Relaxed structures from a DFT study of CH3N(C)CH2CH2N(CH3)CH3 adsorbed on Al/Ni-terminated NiAl(110)

They can include metastable forms and reference structures, such as a clean host or a free molecule. Learned potentials proposed many of the starting structures, and made any amorphous part.

A slab (Al32C6H13N2Ni32), relaxed in rev-vdW-DF2 with the first 32 atoms held:
85
Lattice="9.9787 0 0 -3.3262 9.408 0 0 0 25" pbc="T T F"
Ni 0 0 6
Al 2.495 0 6
Ni 4.989 0 6
Al 7.484 0 6
Al -0.832 2.352 6
Ni 1.663 2.352 6
Al 4.158 2.352 6
Ni 6.652 2.352 6
Ni -1.663 4.704 6
Al 0.832 4.704 6
Ni 3.326 4.704 6
Al 5.821 4.704 6
Al -2.495 7.056 6
Ni 0 7.056 6
Al 2.495 7.056 6
Ni 4.989 7.056 6
Al 0.832 1.176 8.037
Ni 3.326 1.176 8.037
Al 5.821 1.176 8.037
Ni 8.316 1.176 8.037
Ni 0 3.528 8.037
Al 2.495 3.528 8.037
Ni 4.989 3.528 8.037
Al 7.484 3.528 8.037
Al -0.832 5.88 8.037
Ni 1.663 5.88 8.037
Al 4.158 5.88 8.037
Ni 6.653 5.88 8.037
Ni -1.663 8.232 8.037
Al 0.832 8.232 8.037
Ni 3.326 8.232 8.037
Al 5.821 8.232 8.037
Ni 1.658 2.368 10.019
Al 4.16 2.35 10.042
Ni 6.673 2.363 10.049
Al 0.816 4.713 10.044
Ni 3.308 4.703 10.022
Al 5.805 4.69 10.045
Ni -3.319 9.392 10.045
Ni 1.677 9.403 10.023
Al 4.163 9.404 10.04
Al 2.502 0.011 10.057
Al -0.834 2.358 10.064
Ni 8.283 4.704 10.079
Al -2.492 7.056 10.075
Ni -0.022 7.061 10.053
Al 2.494 7.054 10.064
Ni 5.011 7.056 10.052
Ni 3.35 1.207 11.977
Ni 8.32 1.161 11.971
Ni -0.013 3.545 11.98
Ni 4.984 3.503 11.97
Ni 1.642 5.872 11.987
Ni 3.354 8.235 11.983
Al 0.838 1.217 12.129
Al 5.827 1.167 12.127
Ni 6.584 5.747 12.073
Al -0.837 5.886 12.123
Al 4.126 5.861 12.142
Al 5.833 8.226 12.14
Ni -1.587 8.342 12.121
Al 2.492 3.53 12.162
Al 0.868 8.244 12.16
Al 7.485 3.483 12.49
C 7.455 7.054 13.189
H 6.033 5.495 14.61
N 7.42 7.015 14.556
H 8.365 1.455 14.706
H -0.421 2.772 14.825
N 7.537 3.401 14.79
H -1.667 8.881 14.842
H 5.415 3.553 14.941
H -1.11 5.008 14.921
H 6.064 1.905 14.987
C 8.578 2.425 15.182
C 6.877 5.84 15.227
C 6.239 2.936 15.323
C 7.916 4.71 15.392
C -1.75 7.918 15.364
H -0.723 7.526 15.504
H 6.488 6.146 16.212
H 8.594 2.311 16.283
H 6.251 2.956 16.43
H -2.218 8.056 16.351
H 8.123 4.537 16.467

A slab (Al32C6H13N2Ni32), relaxed in rev-vdW-DF2 with the first 32 atoms held:
85
Lattice="9.9787 0 0 -3.3262 9.408 0 0 0 25" pbc="T T F"
Ni 0 0 6
Al 2.495 0 6
Ni 4.989 0 6
Al 7.484 0 6
Al -0.832 2.352 6
Ni 1.663 2.352 6
Al 4.158 2.352 6
Ni 6.652 2.352 6
Ni -1.663 4.704 6
Al 0.832 4.704 6
Ni 3.326 4.704 6
Al 5.821 4.704 6
Al -2.495 7.056 6
Ni 0 7.056 6
Al 2.495 7.056 6
Ni 4.989 7.056 6
Al 0.832 1.176 8.037
Ni 3.326 1.176 8.037
Al 5.821 1.176 8.037
Ni 8.316 1.176 8.037
Ni 0 3.528 8.037
Al 2.495 3.528 8.037
Ni 4.989 3.528 8.037
Al 7.484 3.528 8.037
Al -0.832 5.88 8.037
Ni 1.663 5.88 8.037
Al 4.158 5.88 8.037
Ni 6.653 5.88 8.037
Ni -1.663 8.232 8.037
Al 0.832 8.232 8.037
Ni 3.326 8.232 8.037
Al 5.821 8.232 8.037
Ni 6.628 2.362 10.049
Ni -1.661 4.704 10.031
Al 0.831 4.7 10.045
Ni 3.33 4.693 10.04
Ni -0.002 7.044 10.027
Ni 4.984 7.068 10.021
Al 7.479 7.055 10.04
Ni 0.006 0.023 10.05
Ni 4.98 0.027 10.055
Al 7.481 0.011 10.051
Ni 1.662 2.326 10.079
Al 4.15 2.356 10.052
Al 9.143 2.353 10.056
Al 5.819 4.71 10.072
Al 2.492 7.063 10.054
Al -0.837 9.402 10.061
Ni 8.333 1.193 11.985
Ni -0.013 3.52 11.973
Ni 1.655 5.883 11.977
Ni 6.666 5.91 11.982
Ni -1.687 8.213 11.962
Ni 3.33 8.243 11.983
Ni 3.312 1.14 12.068
Ni 4.978 3.534 12.096
Al 2.457 3.566 12.104
Al 4.157 5.903 12.132
Al 0.831 8.215 12.126
Al 5.819 8.236 12.117
Al 5.856 1.161 12.155
Al 7.482 3.538 12.154
Al -0.836 5.883 12.167
Al 0.839 1.192 12.441
C 4.013 2.382 13.301
H -0.743 9.291 14.351
N 3.958 2.497 14.648
H 5.007 4.307 14.648
N 0.99 1.199 14.724
H 8.911 0.697 14.78
H 6.701 8.712 14.843
H -0.177 2.939 14.894
H 1.571 3.233 14.953
C -0.116 0.333 15.194
C 2.279 0.573 15.156
C 0.777 2.551 15.281
C 4.756 3.503 15.349
C 3.437 1.473 15.567
H 5.7 3.059 15.721
H 4.265 0.781 15.828
H -1.243 9.368 16.056
H 4.191 3.905 16.206
H 9.821 0.338 16.3
H 0.74 2.52 16.386
H 3.176 2.002 16.498

A slab (Al32C6H13N2Ni32), relaxed in rev-vdW-DF2 with the first 32 atoms held:
85
Lattice="9.9787 0 0 -3.3262 9.408 0 0 0 25" pbc="T T F"
Ni 0 0 6
Al 2.495 0 6
Ni 4.989 0 6
Al 7.484 0 6
Al -0.832 2.352 6
Ni 1.663 2.352 6
Al 4.158 2.352 6
Ni 6.652 2.352 6
Ni -1.663 4.704 6
Al 0.832 4.704 6
Ni 3.326 4.704 6
Al 5.821 4.704 6
Al -2.495 7.056 6
Ni 0 7.056 6
Al 2.495 7.056 6
Ni 4.989 7.056 6
Al 0.832 1.176 8.037
Ni 3.326 1.176 8.037
Al 5.821 1.176 8.037
Ni 8.316 1.176 8.037
Ni 0 3.528 8.037
Al 2.495 3.528 8.037
Ni 4.989 3.528 8.037
Al 7.484 3.528 8.037
Al -0.832 5.88 8.037
Ni 1.663 5.88 8.037
Al 4.158 5.88 8.037
Ni 6.653 5.88 8.037
Ni -1.663 8.232 8.037
Al 0.832 8.232 8.037
Ni 3.326 8.232 8.037
Al 5.821 8.232 8.037
Al 2.477 0.011 10.046
Ni 9.966 0.008 10.027
Al 4.148 2.349 10.042
Ni 6.644 2.328 10.036
Ni 1.654 2.365 10.032
Al -2.492 7.07 10.035
Al 2.492 7.053 10.043
Ni 1.653 9.404 10.013
Al 9.141 2.358 10.062
Ni -1.637 4.733 10.052
Al 0.846 4.718 10.067
Ni 3.357 4.729 10.06
Al 5.846 4.687 10.054
Ni -0.005 7.034 10.058
Ni 4.969 7.025 10.066
Al 4.146 9.387 10.078
Ni 3.295 1.205 11.982
Ni 8.306 1.171 11.988
Ni 4.987 3.469 11.963
Ni 0.003 3.565 11.975
Ni 6.739 5.912 11.953
Ni -1.696 8.24 11.971
Ni 3.267 8.183 12.039
Al 7.483 3.523 12.098
Al 2.487 3.559 12.126
Ni 1.582 6.002 12.058
Al 5.818 8.243 12.127
Al 0.753 8.305 12.077
Al 5.812 1.146 12.163
Al 0.81 1.2 12.157
Al 4.327 5.798 12.204
Al -0.84 5.908 12.501
C 2.861 6.479 13.353
H 0.886 7.765 14.529
N 2.716 6.776 14.653
H -1.019 3.746 14.824
H 7.411 4.639 14.815
H 1.043 4.952 14.797
N -0.838 5.858 14.807
H 4.762 6.641 15.039
H 7.38 6.992 14.983
H -1.122 7.96 15.016
C -1.546 4.627 15.221
C 1.388 7.047 15.206
C 0.547 5.768 15.348
C -1.568 7.018 15.36
C 3.857 7.012 15.535
H 3.978 8.092 15.737
H 1.506 7.551 16.177
H -1.59 4.566 16.325
H 0.481 5.477 16.415
H 3.721 6.48 16.491
H -1.571 6.981 16.466

A slab (Al32C6H13N2Ni32), relaxed in rev-vdW-DF2 with the first 32 atoms held:
85
Lattice="9.9787 0 0 -3.3262 9.408 0 0 0 25" pbc="T T F"
Ni 0 0 6
Al 2.495 0 6
Ni 4.989 0 6
Al 7.484 0 6
Al -0.832 2.352 6
Ni 1.663 2.352 6
Al 4.158 2.352 6
Ni 6.652 2.352 6
Ni -1.663 4.704 6
Al 0.832 4.704 6
Ni 3.326 4.704 6
Al 5.821 4.704 6
Al -2.495 7.056 6
Ni 0 7.056 6
Al 2.495 7.056 6
Ni 4.989 7.056 6
Al 0.832 1.176 8.037
Ni 3.326 1.176 8.037
Al 5.821 1.176 8.037
Ni 8.316 1.176 8.037
Ni 0 3.528 8.037
Al 2.495 3.528 8.037
Ni 4.989 3.528 8.037
Al 7.484 3.528 8.037
Al -0.832 5.88 8.037
Ni 1.663 5.88 8.037
Al 4.158 5.88 8.037
Ni 6.653 5.88 8.037
Ni -1.663 8.232 8.037
Al 0.832 8.232 8.037
Ni 3.326 8.232 8.037
Al 5.821 8.232 8.037
Al 7.483 0.001 10.049
Al -0.822 2.353 10.049
Ni 6.668 2.355 10.022
Ni -1.653 4.698 10.032
Ni 3.321 4.705 10.026
Al 5.822 4.701 10.047
Ni 4.975 7.048 10.015
Al 2.483 7.055 10.048
Ni -3.304 9.404 10.041
Al 2.501 0.002 10.076
Ni 1.677 2.336 10.056
Al 4.165 2.354 10.067
Al 0.832 4.708 10.06
Al 7.48 7.042 10.051
Ni -0.003 7.086 10.071
Ni 1.636 9.399 10.073
Ni 8.326 1.179 11.971
Ni 0.009 3.532 11.988
Ni 5.017 3.554 11.982
Ni 1.664 5.892 11.988
Ni 6.631 5.852 11.976
Ni 3.314 8.218 11.963
Al 0.808 1.194 12.128
Ni 3.399 1.207 12.121
Al 5.857 1.194 12.124
Ni -1.736 8.19 12.074
Al 5.785 8.215 12.106
Al 2.508 3.541 12.157
Al 7.494 3.529 12.171
Al -0.838 5.875 12.159
Al 4.157 5.873 12.157
Al 0.849 8.225 12.29
C 2.396 0.044 13.266
N 2.245 0.051 14.61
H 3.501 8.246 14.561
H -3.088 8.856 14.755
H 3.888 1.287 14.899
H 2.168 6.251 14.905
H 6.207 0.416 15.083
H -1.918 7.582 15.164
N 1.546 8.208 15.342
C -2.126 8.663 15.253
C 2.899 8.752 15.332
C 3.227 0.655 15.51
H 0.549 6.372 15.624
C 1.569 6.782 15.66
H 2.705 1.298 16.242
C 0.687 8.976 16.247
H 3.396 8.627 16.32
H -2.205 8.943 16.313
H 2.003 6.584 16.665
H -0.019 8.29 16.738
H 4.608 0.038 17.059

A slab (Al32C6H13N2Ni32), relaxed in rev-vdW-DF2 with the first 32 atoms held:
85
Lattice="9.9787 0 0 -3.3262 9.408 0 0 0 25" pbc="T T F"
Ni 0 0 6
Al 2.495 0 6
Ni 4.989 0 6
Al 7.484 0 6
Al -0.832 2.352 6
Ni 1.663 2.352 6
Al 4.158 2.352 6
Ni 6.652 2.352 6
Ni -1.663 4.704 6
Al 0.832 4.704 6
Ni 3.326 4.704 6
Al 5.821 4.704 6
Al -2.495 7.056 6
Ni 0 7.056 6
Al 2.495 7.056 6
Ni 4.989 7.056 6
Al 0.832 1.176 8.037
Ni 3.326 1.176 8.037
Al 5.821 1.176 8.037
Ni 8.316 1.176 8.037
Ni 0 3.528 8.037
Al 2.495 3.528 8.037
Ni 4.989 3.528 8.037
Al 7.484 3.528 8.037
Al -0.832 5.88 8.037
Ni 1.663 5.88 8.037
Al 4.158 5.88 8.037
Ni 6.653 5.88 8.037
Ni -1.663 8.232 8.037
Al 0.832 8.232 8.037
Ni 3.326 8.232 8.037
Al 5.821 8.232 8.037
Al 4.16 2.35 10.037
Ni 6.668 2.348 10.018
Ni 1.657 2.363 10.021
Ni -1.669 4.723 10.043
Al 0.82 4.713 10.045
Ni 3.309 4.701 10.016
Al 5.813 4.693 10.045
Ni 1.658 9.382 10.05
Al 4.164 9.404 10.042
Al 2.495 0.011 10.051
Al -0.827 2.353 10.066
Al -2.493 7.058 10.083
Ni -0.005 7.082 10.07
Al 2.49 7.056 10.065
Ni 5.009 7.061 10.053
Ni 6.651 9.383 10.062
Ni 8.33 1.147 11.985
Ni 3.353 1.189 11.962
Ni 4.962 3.503 11.97
Ni -0.004 3.554 11.989
Ni 1.628 5.892 11.979
Ni 3.353 8.23 11.974
Al 5.841 1.182 12.096
Ni 6.53 5.755 12.092
Al -0.86 5.899 12.104
Al 4.09 5.859 12.126
Ni -1.509 8.344 12.116
Al 0.846 1.207 12.154
Al 2.486 3.527 12.16
Al 7.481 3.497 12.161
Al 5.847 8.211 12.18
Al 0.909 8.258 12.5
C 7.45 7.099 13.184
H -0.5 6.212 14.621
N 7.512 6.94 14.558
H 4.134 1.086 14.736
H -1.084 9.02 14.718
H 5.788 0.404 14.806
H 5.502 6.416 14.826
N 0.905 8.376 14.774
H 1.486 6.338 15.018
H 2.807 7.516 15.014
C 4.757 0.292 15.174
H 6.64 5.094 15.178
C -1.147 6.911 15.193
C 6.481 6.187 15.267
C -0.49 8.293 15.296
C 1.78 7.338 15.363
H -1.26 6.472 16.195
H 4.755 0.381 16.277
H 6.483 6.473 16.329
H -0.477 8.62 16.354
H 1.747 7.387 16.468
